Relaxed structures from a DFT study of P on N's site at the threading mixed (a+c) dislocation in GaN (P63mc)

They can include metastable forms and reference structures, such as a clean host or a free molecule. Learned potentials proposed many of the starting structures, and made any amorphous part.

The defect in the dipole's cell (Ga336N335P, charge +1, net moment 1 μB), relaxed in r2SCAN:
672
Lattice="19.2073 -19.3712 2.4399 18.9034 19.3712 -3.2153 0 0 10.3674" pbc="T T T"
N 21.718 9.215 -1.757
N 16.989 11.99 -1.802
N 23.35 11.994 -1.765
N 20.191 11.983 -1.71
Ga 13.702 10.125 -1.571
N 15.645 14.842 -1.567
N 18.798 14.77 -1.558
N 21.958 14.761 -1.584
Ga 28.041 7.453 -1.502
Ga 26.454 10.164 -1.36
N 20.668 17.539 -1.352
N 17.509 17.58 -1.289
Ga 24.915 7.426 -1.196
Ga 16.911 10.105 -1.243
Ga 23.308 10.158 -1.159
Ga 15.404 12.938 -1.208
Ga 24.951 12.916 -1.162
Ga 26.619 4.721 -1.129
Ga 18.554 7.344 -1.132
Ga 21.761 7.387 -1.077
Ga 20.128 10.129 -1.118
Ga 18.612 12.896 -1.055
Ga 21.798 12.906 -1.045
Ga 20.335 4.612 -0.92
Ga 23.508 4.651 -0.946
Ga 20.418 15.676 -0.858
Ga 28.597 2.096 -0.795
Ga 17.272 15.705 -0.826
Ga 22.293 1.869 -0.658
Ga 25.448 1.926 -0.721
Ga 19.136 1.824 -0.642
Ga 19.14 18.465 -0.609
Ga 30.331 -0.493 -0.466
Ga 35.384 1.014 -0.514
Ga 32.222 1.282 -0.531
Ga 27.312 -0.768 -0.405
N 32.572 4.784 -0.354
N 7.085 4.638 -0.28
Ga 12.853 0.539 -0.13
Ga 34.178 3.801 -0.066
N 10.359 4.572 -0.119
N 8.86 7.384 -0.092
Ga 29.354 -3.382 -0.046
Ga 9.892 0.842 0.038
N 10.522 10.178 0.024
Ga 3.592 0.925 0.097
Ga 6.748 0.914 0.061
N 12.122 7.315 0.198
Ga 16.781 -3.798 0.301
Ga 5.453 3.697 0.279
Ga 8.661 3.663 0.333
N 29.552 4.806 0.273
N 13.722 4.403 0.394
Ga 7.207 6.463 0.439
N 27.978 7.475 0.437
N 13.738 10.15 0.403
Ga 31.378 -6.364 0.632
Ga 11.932 3.57 0.552
Ga 10.428 6.406 0.621
N 15.337 7.274 0.589
N 26.406 10.187 0.584
N 12.2 -4.772 0.725
Ga 31.187 4.104 0.732
N 16.926 10.123 0.724
Ga 15.392 -6.585 0.826
N 26.595 4.693 0.813
N 18.57 7.332 0.832
N 24.892 7.421 0.75
Ga 12.081 9.188 0.831
N 20.122 10.137 0.839
N 23.282 10.17 0.79
N 24.9 12.95 0.787
N 15.403 12.975 0.757
N 10.643 -7.437 0.889
N 17.131 4.502 0.92
Ga 29.603 6.615 0.89
N 21.762 7.378 0.877
N 18.588 12.921 0.906
N 21.76 12.932 0.908
N 20.362 4.583 1.04
N 23.522 4.626 1.005
Ga 13.678 6.279 1.007
Ga 13.841 -9.267 1.075
Ga 28.019 9.279 1.068
Ga 13.745 12.001 1.05
N 17.163 15.729 1.13
N 20.348 15.71 1.097
N 7.556 -7.387 1.249
Ga 13.842 -4.059 1.18
N 33.605 -1.557 1.239
N 25.492 1.88 1.237
N 28.658 2.012 1.157
Ga 15.292 9.152 1.196
Ga 12.275 -6.582 1.335
N 9.232 -4.666 1.277
N 16.009 1.637 1.339
N 19.164 1.781 1.317
N 22.327 1.837 1.299
Ga 26.502 6.536 1.317
N 19.068 18.499 1.343
N 35.406 1.061 1.442
N 32.267 1.336 1.407
Ga 28.193 3.84 1.408
Ga 16.959 6.392 1.405
Ga 18.521 9.194 1.428
Ga 24.883 9.251 1.353
Ga 16.96 11.971 1.419
Ga 10.693 -9.237 1.505
N 6.177 -4.608 1.521
Ga 33.375 -3.427 1.544
N 27.357 -0.839 1.54
N 30.334 -0.526 1.454
Ga 23.373 6.481 1.521
Ga 21.725 9.224 1.474
Ga 20.177 11.973 1.518
Ga 23.352 11.992 1.469
N 11.207 -1.985 1.566
N 21.066 -0.962 1.625
N 24.222 -0.919 1.573
Ga 15.605 3.507 1.577
Ga 20.194 6.449 1.552
Ga 21.931 14.747 1.648
Ga 15.494 14.797 1.604
N 8.072 -1.849 1.7
N 14.761 -1.364 1.694
N 17.894 -1.055 1.701
Ga 18.81 3.651 1.733
Ga 25.134 3.738 1.669
Ga 18.747 14.741 1.67
Ga 9.169 -6.503 1.79
N 4.919 -1.831 1.799
N 12.834 0.569 1.799
Ga 21.995 3.7 1.755
Ga 10.835 -3.822 1.854
N 22.998 -3.708 1.881
N 26.183 -3.669 1.862
N 29.437 -3.557 1.911
Ga 35.236 -0.794 1.935
N 34.148 3.875 1.866
Ga 17.473 17.545 1.934
Ga 20.635 17.518 1.876
N 19.853 -3.748 1.986
Ga 32.135 -0.563 2.013
N 6.771 0.941 2.015
N 9.906 0.883 1.989
Ga 20.799 0.912 2.05
Ga 23.961 0.955 2.006
Ga 27.153 1.045 1.955
N 23.078 -14.723 2.14
N 21.61 -6.488 2.149
N 24.801 -6.464 2.097
Ga 17.666 0.83 2.086
N 3.614 0.945 2.052
Ga 30.38 1.51 2.057
N 19.913 -14.713 2.226
N 24.827 -11.972 2.235
N 23.262 -9.228 2.227
N 28.045 -6.424 2.195
N 16.759 -3.881 2.237
Ga 7.782 -3.707 2.153
Ga 29.037 -1.668 2.244
Ga 14.655 0.576 2.24
Ga 33.875 2.028 2.207
N 5.474 3.717 2.236
N 21.631 -11.978 2.27
N 20.088 -9.247 2.346
N 26.48 -9.208 2.263
Ga 4.661 -3.689 2.295
Ga 22.695 -1.837 2.329
Ga 25.856 -1.786 2.289
N 8.692 3.697 2.295
N 16.793 -14.651 2.427
N 18.476 -11.965 2.445
N 18.464 -6.538 2.353
Ga 19.541 -1.883 2.409
Ga 12.882 -1.403 2.404
Ga 9.717 -1.002 2.394
N 7.222 6.473 2.398
Ga 16.385 -2.035 2.518
Ga 3.383 -0.918 2.545
Ga 6.542 -0.928 2.478
N 11.97 3.597 2.512
N 31.061 3.756 2.543
Ga 19.642 -18.437 2.606
N 16.932 -9.255 2.617
N 31.369 -6.339 2.623
Ga 21.464 -4.623 2.644
Ga 24.622 -4.588 2.578
Ga 27.864 -4.512 2.582
N 10.463 6.422 2.588
Ga 11.571 1.699 2.714
Ga 8.397 1.817 2.736
Ga 5.231 1.852 2.74
Ga 21.489 -15.676 2.76
N 15.335 -11.934 2.766
Ga 23.222 -7.374 2.795
Ga 26.422 -7.335 2.814
N 15.333 -6.557 2.765
Ga 18.373 -4.684 2.835
Ga 2.074 1.856 2.789
N 29.543 6.543 2.828
N 12.112 9.18 2.807
Ga 18.355 -15.656 2.892
Ga 23.224 -12.905 2.854
Ga 21.691 -10.151 2.923
Ga 24.866 -10.129 2.876
Ga 20.078 -7.409 2.927
Ga 7.102 4.606 2.944
Ga 32.671 4.688 2.897
Ga 20.066 -12.91 2.958
Ga 28.073 -10.129 2.982
N 13.784 -9.238 3.015
Ga 29.654 -7.306 3.012
N 13.721 -3.772 2.997
N 13.738 6.292 2.985
N 27.969 9.246 3.008
N 13.736 12.026 3.018
Ga 18.548 -10.157 3.118
Ga 10.364 4.525 3.094
Ga 8.835 7.35 3.127
Ga 16.942 -12.875 3.202
N 12.203 -11.892 3.21
Ga 16.96 -7.437 3.226
N 15.317 9.161 3.169
N 12.212 -6.524 3.275
Ga 15.309 -4.718 3.319
N 28.099 3.739 3.349
N 26.448 6.488 3.261
N 24.853 9.233 3.299
Ga 10.439 10.111 3.252
N 10.635 -9.204 3.446
Ga 31.439 -4.542 3.378
N 16.983 6.377 3.371
Ga 12.079 7.281 3.408
N 18.527 9.2 3.389
N 21.714 9.217 3.427
N 16.954 12.007 3.387
N 23.344 11.996 3.419
Ga 15.41 -10.138 3.453
N 33.142 -3.554 3.457
N 15.539 3.52 3.514
Ga 29.691 4.753 3.518
N 20.181 6.43 3.509
N 23.338 6.45 3.471
N 20.178 11.987 3.476
Ga 13.831 -12.793 3.611
N 25.069 3.685 3.615
Ga 13.754 4.409 3.629
Ga 13.682 10.129 3.619
N 18.76 14.771 3.629
N 21.944 14.763 3.601
N 15.489 14.884 3.605
Ga 13.836 -7.442 3.67
N 9.106 -6.46 3.733
N 18.767 3.622 3.691
N 21.945 3.659 3.708
Ga 28.039 7.453 3.682
N 10.735 -3.735 3.789
Ga 15.299 7.277 3.801
Ga 26.452 10.165 3.823
N 20.658 17.539 3.831
Ga 12.264 -10.102 3.876
N 35.129 -0.821 3.881
N 27.086 0.987 3.914
Ga 16.898 10.115 3.939
N 17.492 17.577 3.888
Ga 12.35 -4.725 3.971
N 32.114 -0.607 3.95
N 17.616 0.79 4.035
N 20.744 0.864 4.003
N 23.898 0.903 3.962
N 30.307 1.336 3.991
Ga 24.914 7.426 3.988
Ga 23.306 10.158 4.024
Ga 24.948 12.917 4.022
Ga 15.352 12.962 3.958
Ga 10.709 -7.414 4.134
N 7.708 -3.655 4.098
Ga 17.083 4.552 4.133
Ga 26.618 4.718 4.055
Ga 18.55 7.349 4.052
Ga 21.76 7.388 4.107
Ga 20.123 10.131 4.066
Ga 18.593 12.897 4.133
Ga 21.79 12.907 4.139
N 4.594 -3.648 4.245
N 25.793 -1.841 4.245
N 28.944 -1.739 4.201
N 14.615 0.55 4.173
N 33.855 2.085 4.154
Ga 23.507 4.65 4.237
N 22.635 -1.888 4.283
N 12.824 -1.324 4.338
Ga 20.333 4.614 4.264
Ga 17.215 15.708 4.329
Ga 20.399 15.677 4.324
N 19.485 -1.938 4.363
N 6.476 -0.88 4.433
N 9.653 -0.947 4.353
Ga 28.6 2.086 4.391
Ga 7.582 -7.385 4.491
Ga 9.261 -4.69 4.522
N 24.55 -4.634 4.535
N 27.72 -4.59 4.548
N 16.379 -2.114 4.467
Ga 33.488 -1.754 4.453
N 3.317 -0.877 4.498
Ga 19.134 1.825 4.541
Ga 22.291 1.87 4.525
Ga 25.448 1.921 4.461
N 19.659 -18.413 4.561
N 21.396 -4.669 4.594
Ga 15.984 1.714 4.562
Ga 19.129 18.462 4.575
N 21.503 -15.657 4.713
N 23.187 -7.398 4.749
Ga 30.313 -0.531 4.712
Ga 35.362 0.989 4.665
Ga 32.219 1.248 4.652
N 11.505 1.789 4.672
N 2.015 1.892 4.741
N 5.181 1.893 4.694
N 8.354 1.868 4.691
N 18.356 -15.627 4.84
N 23.227 -12.894 4.807
N 24.861 -10.134 4.833
N 26.4 -7.367 4.777
N 18.288 -4.744 4.779
Ga 6.168 -4.622 4.758
Ga 11.153 -2.071 4.801
Ga 24.183 -0.881 4.801
Ga 27.308 -0.79 4.764
N 32.578 4.788 4.83
N 20.054 -12.897 4.907
N 21.669 -10.154 4.873
N 28.073 -10.158 4.947
N 20.024 -7.434 4.874
Ga 8.039 -1.881 4.928
Ga 14.73 -1.283 4.932
Ga 17.87 -0.994 4.924
Ga 21.035 -0.922 4.852
N 7.084 4.638 4.905
N 29.612 -7.42 4.972
Ga 4.889 -1.851 5.029
N 16.908 -12.858 5.142
N 18.508 -10.162 5.062
N 30.808 -4.66 5.146
Ga 22.95 -3.675 5.11
Ga 26.093 -3.635 5.083
Ga 29.174 -3.499 5.105
Ga 12.852 0.54 5.054
Ga 34.176 3.791 5.115
N 10.359 4.575 5.065
N 8.858 7.386 5.095
N 16.887 -7.472 5.168
Ga 19.83 -3.709 5.22
Ga 9.891 0.843 5.222
Ga 6.747 0.914 5.245
N 10.504 10.194 5.225
Ga 18.137 -17.478 5.329
Ga 24.764 -6.439 5.323
N 15.187 -4.812 5.256
Ga 3.588 0.924 5.282
Ga 23.114 -14.749 5.371
N 15.351 -10.161 5.394
Ga 21.6 -6.463 5.382
Ga 27.97 -6.401 5.406
N 12.121 7.326 5.382
Ga 19.967 -14.743 5.463
Ga 21.659 -11.988 5.505
Ga 24.833 -11.984 5.462
Ga 23.261 -9.22 5.458
Ga 26.451 -9.21 5.484
Ga 16.776 -3.798 5.485
Ga 5.452 3.697 5.463
Ga 8.661 3.664 5.517
N 29.548 4.812 5.455
N 13.758 -12.845 5.55
Ga 20.11 -9.238 5.583
N 13.758 -7.48 5.61
Ga 18.481 -6.51 5.594
N 13.721 4.409 5.578
Ga 7.207 6.465 5.626
N 27.977 7.477 5.621
N 13.72 10.204 5.59
Ga 16.866 -14.696 5.669
Ga 18.526 -11.981 5.685
Ga 31.183 -6.578 5.726
Ga 11.932 3.573 5.737
N 12.2 -10.135 5.815
Ga 10.429 6.411 5.806
N 15.329 7.289 5.772
N 26.406 10.187 5.767
Ga 16.977 -9.265 5.859
N 12.198 -4.772 5.909
Ga 31.187 4.117 5.906
N 24.891 7.422 5.933
N 16.921 10.131 5.904
N 15.388 13.009 5.932
Ga 15.397 -11.969 6.008
Ga 15.39 -6.585 6.01
N 26.593 4.695 5.996
N 18.567 7.335 6.014
Ga 12.078 9.206 6.015
N 20.119 10.139 6.023
N 23.281 10.17 5.974
N 24.899 12.95 5.971
N 10.641 -7.436 6.073
N 17.128 4.508 6.103
Ga 29.603 6.619 6.075
N 21.76 7.379 6.06
N 18.581 12.926 6.092
N 21.758 12.932 6.092
N 20.36 4.585 6.223
N 23.519 4.628 6.188
Ga 13.676 6.286 6.191
Ga 13.694 12.085 6.235
Ga 13.84 -9.266 6.259
N 28.659 2.018 6.341
Ga 28.018 9.28 6.252
N 17.182 15.748 6.288
N 20.356 15.713 6.277
N 7.553 -7.386 6.433
Ga 13.839 -4.059 6.364
N 33.536 -1.688 6.442
N 25.485 1.887 6.418
Ga 15.281 9.174 6.379
Ga 12.27 -11.928 6.453
Ga 12.273 -6.582 6.519
N 9.229 -4.666 6.461
N 16.008 1.639 6.523
N 19.162 1.783 6.5
N 22.323 1.839 6.482
Ga 26.501 6.538 6.5
Ga 24.882 9.252 6.537
N 19.08 18.504 6.527
N 30.318 -0.528 6.631
N 35.387 1.04 6.618
N 32.271 1.319 6.589
Ga 28.192 3.846 6.589
Ga 16.955 6.399 6.588
Ga 18.518 9.197 6.611
Ga 16.948 11.973 6.598
Ga 10.691 -9.237 6.689
N 6.171 -4.607 6.705
N 11.205 -1.985 6.75
N 27.328 -0.818 6.71
Ga 20.192 6.451 6.735
Ga 23.371 6.483 6.705
Ga 21.723 9.225 6.658
Ga 20.174 11.974 6.701
Ga 23.352 11.992 6.653
N 21.06 -0.96 6.808
N 24.211 -0.914 6.755
Ga 15.606 3.509 6.761
Ga 18.762 14.748 6.849
Ga 21.935 14.747 6.831
N 8.069 -1.848 6.884
N 14.76 -1.364 6.877
N 17.891 -1.055 6.885
Ga 18.809 3.653 6.917
Ga 21.993 3.702 6.938
Ga 25.131 3.743 6.852
Ga 15.601 14.778 6.858
Ga 9.167 -6.503 6.973
Ga 10.833 -3.821 7.037
N 26.142 -3.661 7.047
Ga 33.26 -3.499 6.981
N 4.915 -1.83 6.983
N 12.833 0.57 6.983
N 34.148 3.867 7.048
Ga 30.913 -4.383 7.145
N 22.982 -3.706 7.066
N 29.219 -3.473 7.063
Ga 35.204 -0.822 7.086
Ga 27.142 1.062 7.134
Ga 20.643 17.52 7.06
Ga 17.489 17.556 7.12
N 19.846 -3.747 7.17
Ga 32.117 -0.571 7.188
N 3.611 0.946 7.235
N 6.769 0.942 7.199
N 9.905 0.885 7.173
Ga 20.796 0.914 7.234
Ga 23.957 0.959 7.19
Ga 30.39 1.536 7.241
N 18.067 -17.451 7.28
N 23.077 -14.724 7.325
N 21.605 -6.488 7.334
N 24.789 -6.461 7.282
Ga 7.778 -3.706 7.336
Ga 17.664 0.831 7.27
N 19.91 -14.717 7.411
N 24.826 -11.973 7.42
N 23.259 -9.229 7.412
N 26.475 -9.206 7.447
N 28.019 -6.397 7.377
N 16.756 -3.881 7.421
Ga 28.982 -1.587 7.441
Ga 14.654 0.577 7.424
Ga 33.873 2.02 7.391
N 5.476 3.722 7.42
N 21.63 -11.98 7.455
N 20.086 -9.248 7.53
N 18.462 -6.538 7.537
Ga 4.653 -3.689 7.478
Ga 22.687 -1.835 7.514
Ga 25.838 -1.776 7.474
N 8.693 3.701 7.479
N 16.79 -14.656 7.611
N 18.475 -11.967 7.629
Ga 19.538 -1.882 7.593
Ga 12.881 -1.402 7.587
Ga 9.716 -1.001 7.578
N 7.233 6.488 7.584
N 31.245 -6.303 7.679
Ga 16.384 -2.035 7.702
Ga 3.377 -0.918 7.727
Ga 6.539 -0.927 7.661
N 11.969 3.599 7.697
N 31.062 3.751 7.714
Ga 19.634 -18.442 7.79
N 16.932 -9.255 7.801
Ga 21.456 -4.624 7.829
Ga 24.598 -4.586 7.767
Ga 27.77 -4.507 7.82
N 10.467 6.429 7.771
Ga 21.487 -15.677 7.945
N 15.337 -11.933 7.95
N 15.332 -6.557 7.949
Ga 11.57 1.701 7.898
Ga 8.396 1.82 7.919
Ga 5.23 1.855 7.923
Ga 23.223 -12.906 8.038
Ga 23.217 -7.375 7.98
Ga 26.413 -7.335 7.997
Ga 18.37 -4.684 8.019
Ga 2.07 1.856 7.971
N 29.546 6.542 8.012
N 12.131 9.189 7.986
Ga 18.35 -15.664 8.075
Ga 20.065 -12.912 8.142
Ga 21.689 -10.153 8.107
Ga 24.864 -10.129 8.061
Ga 20.075 -7.411 8.111
Ga 7.106 4.614 8.127
Ga 32.672 4.682 8.079
Ga 28.068 -10.124 8.175
N 13.784 -9.238 8.198
Ga 29.644 -7.274 8.227
N 13.72 -3.772 8.182
N 13.74 6.293 8.169
N 27.971 9.245 8.192
N 13.8 12.012 8.222
Ga 18.547 -10.159 8.302
Ga 10.364 4.53 8.278
Ga 8.85 7.375 8.311
N 15.333 9.152 8.349
Ga 16.941 -12.879 8.385
N 12.204 -11.891 8.394
Ga 16.959 -7.438 8.41
N 26.449 6.49 8.444
Ga 10.495 10.179 8.428
N 12.211 -6.524 8.458
Ga 15.308 -4.719 8.503
N 28.099 3.747 8.529
N 24.855 9.233 8.483
Ga 15.411 -10.138 8.637
N 10.635 -9.204 8.63
N 16.987 6.374 8.553
Ga 12.082 7.288 8.591
N 18.537 9.193 8.572
N 15.54 3.52 8.698
Ga 29.695 4.752 8.702
N 20.184 6.427 8.692
N 23.34 6.45 8.655
Ga 13.833 -12.79 8.795
N 25.069 3.688 8.799
Ga 13.754 4.41 8.812
Ga 13.836 -7.442 8.854
N 9.105 -6.46 8.916
N 18.769 3.621 8.874
N 21.946 3.658 8.892
N 10.736 -3.735 8.972
N 33.168 -3.52 9.04
N 35.175 -0.78 9.034
Ga 15.304 7.273 8.983
Ga 12.265 -10.101 9.06
N 32.125 -0.565 9.117
N 23.901 0.905 9.146
N 27.083 1.001 9.094
Ga 12.349 -4.725 9.155
N 17.617 0.79 9.219
N 20.746 0.863 9.187
N 30.314 1.37 9.177
Ga 10.709 -7.414 9.318
N 7.709 -3.655 9.281
N 33.868 2.096 9.341
Ga 17.085 4.55 9.317
N 4.597 -3.647 9.428
N 25.809 -1.831 9.43
N 28.947 -1.664 9.386
N 14.616 0.549 9.357
N 19.49 -1.938 9.547
N 22.644 -1.888 9.468
N 12.825 -1.324 9.522
N 9.654 -0.947 9.537
N 6.478 -0.88 9.616
N 19.653 -18.417 9.745
Ga 7.582 -7.384 9.675
Ga 9.262 -4.69 9.705
N 24.599 -4.621 9.724
N 16.382 -2.114 9.651
Ga 33.556 -1.597 9.682
N 3.322 -0.876 9.68
Ga 15.985 1.713 9.746
N 21.414 -4.666 9.78
N 27.866 -4.527 9.778
N 21.502 -15.657 9.897
N 23.206 -7.389 9.934
Ga 6.17 -4.622 9.942
N 11.506 1.788 9.856
N 2.02 1.895 9.924
N 5.184 1.893 9.877
N 8.355 1.868 9.875
N 18.352 -15.635 10.023
N 23.233 -12.889 9.992
N 24.877 -10.121 10.018
N 26.448 -7.337 9.962
N 18.295 -4.743 9.963
Ga 11.154 -2.071 9.984
Ga 21.04 -0.923 10.036
Ga 24.192 -0.88 9.987
N 20.055 -12.898 10.091
N 21.676 -10.151 10.058
N 28.108 -10.114 10.139
N 20.032 -7.432 10.058
Ga 8.041 -1.882 10.112
Ga 14.732 -1.284 10.116
Ga 17.873 -0.994 10.108
N 18.511 -10.162 10.246
N 29.751 -7.279 10.207
P 31.813 -4.03 10.181
Ga 4.893 -1.851 10.212
N 16.908 -12.86 10.326
Ga 22.975 -3.674 10.295
Ga 26.153 -3.617 10.279
N 16.891 -7.472 10.352
N 15.191 -4.812 10.44
Ga 19.84 -3.709 10.404
Ga 18.127 -17.489 10.507
Ga 24.79 -6.431 10.507
Ga 19.965 -14.746 10.645
Ga 23.115 -14.746 10.555
Ga 24.839 -11.975 10.646
N 15.352 -10.162 10.578
Ga 23.27 -9.214 10.642
Ga 21.61 -6.462 10.566
Ga 28.034 -6.367 10.603
N 13.759 -12.849 10.735
Ga 21.662 -11.986 10.688
Ga 26.471 -9.188 10.671
Ga 20.114 -9.237 10.767
N 13.761 -7.48 10.793
Ga 18.486 -6.51 10.778
Ga 16.865 -14.699 10.852
Ga 18.526 -11.981 10.868
N 12.201 -10.136 10.999
Ga 16.979 -9.265 11.043
Ga 15.398 -11.971 11.192
Ga 12.272 -11.928 11.637
N 18.081 -17.44 12.459
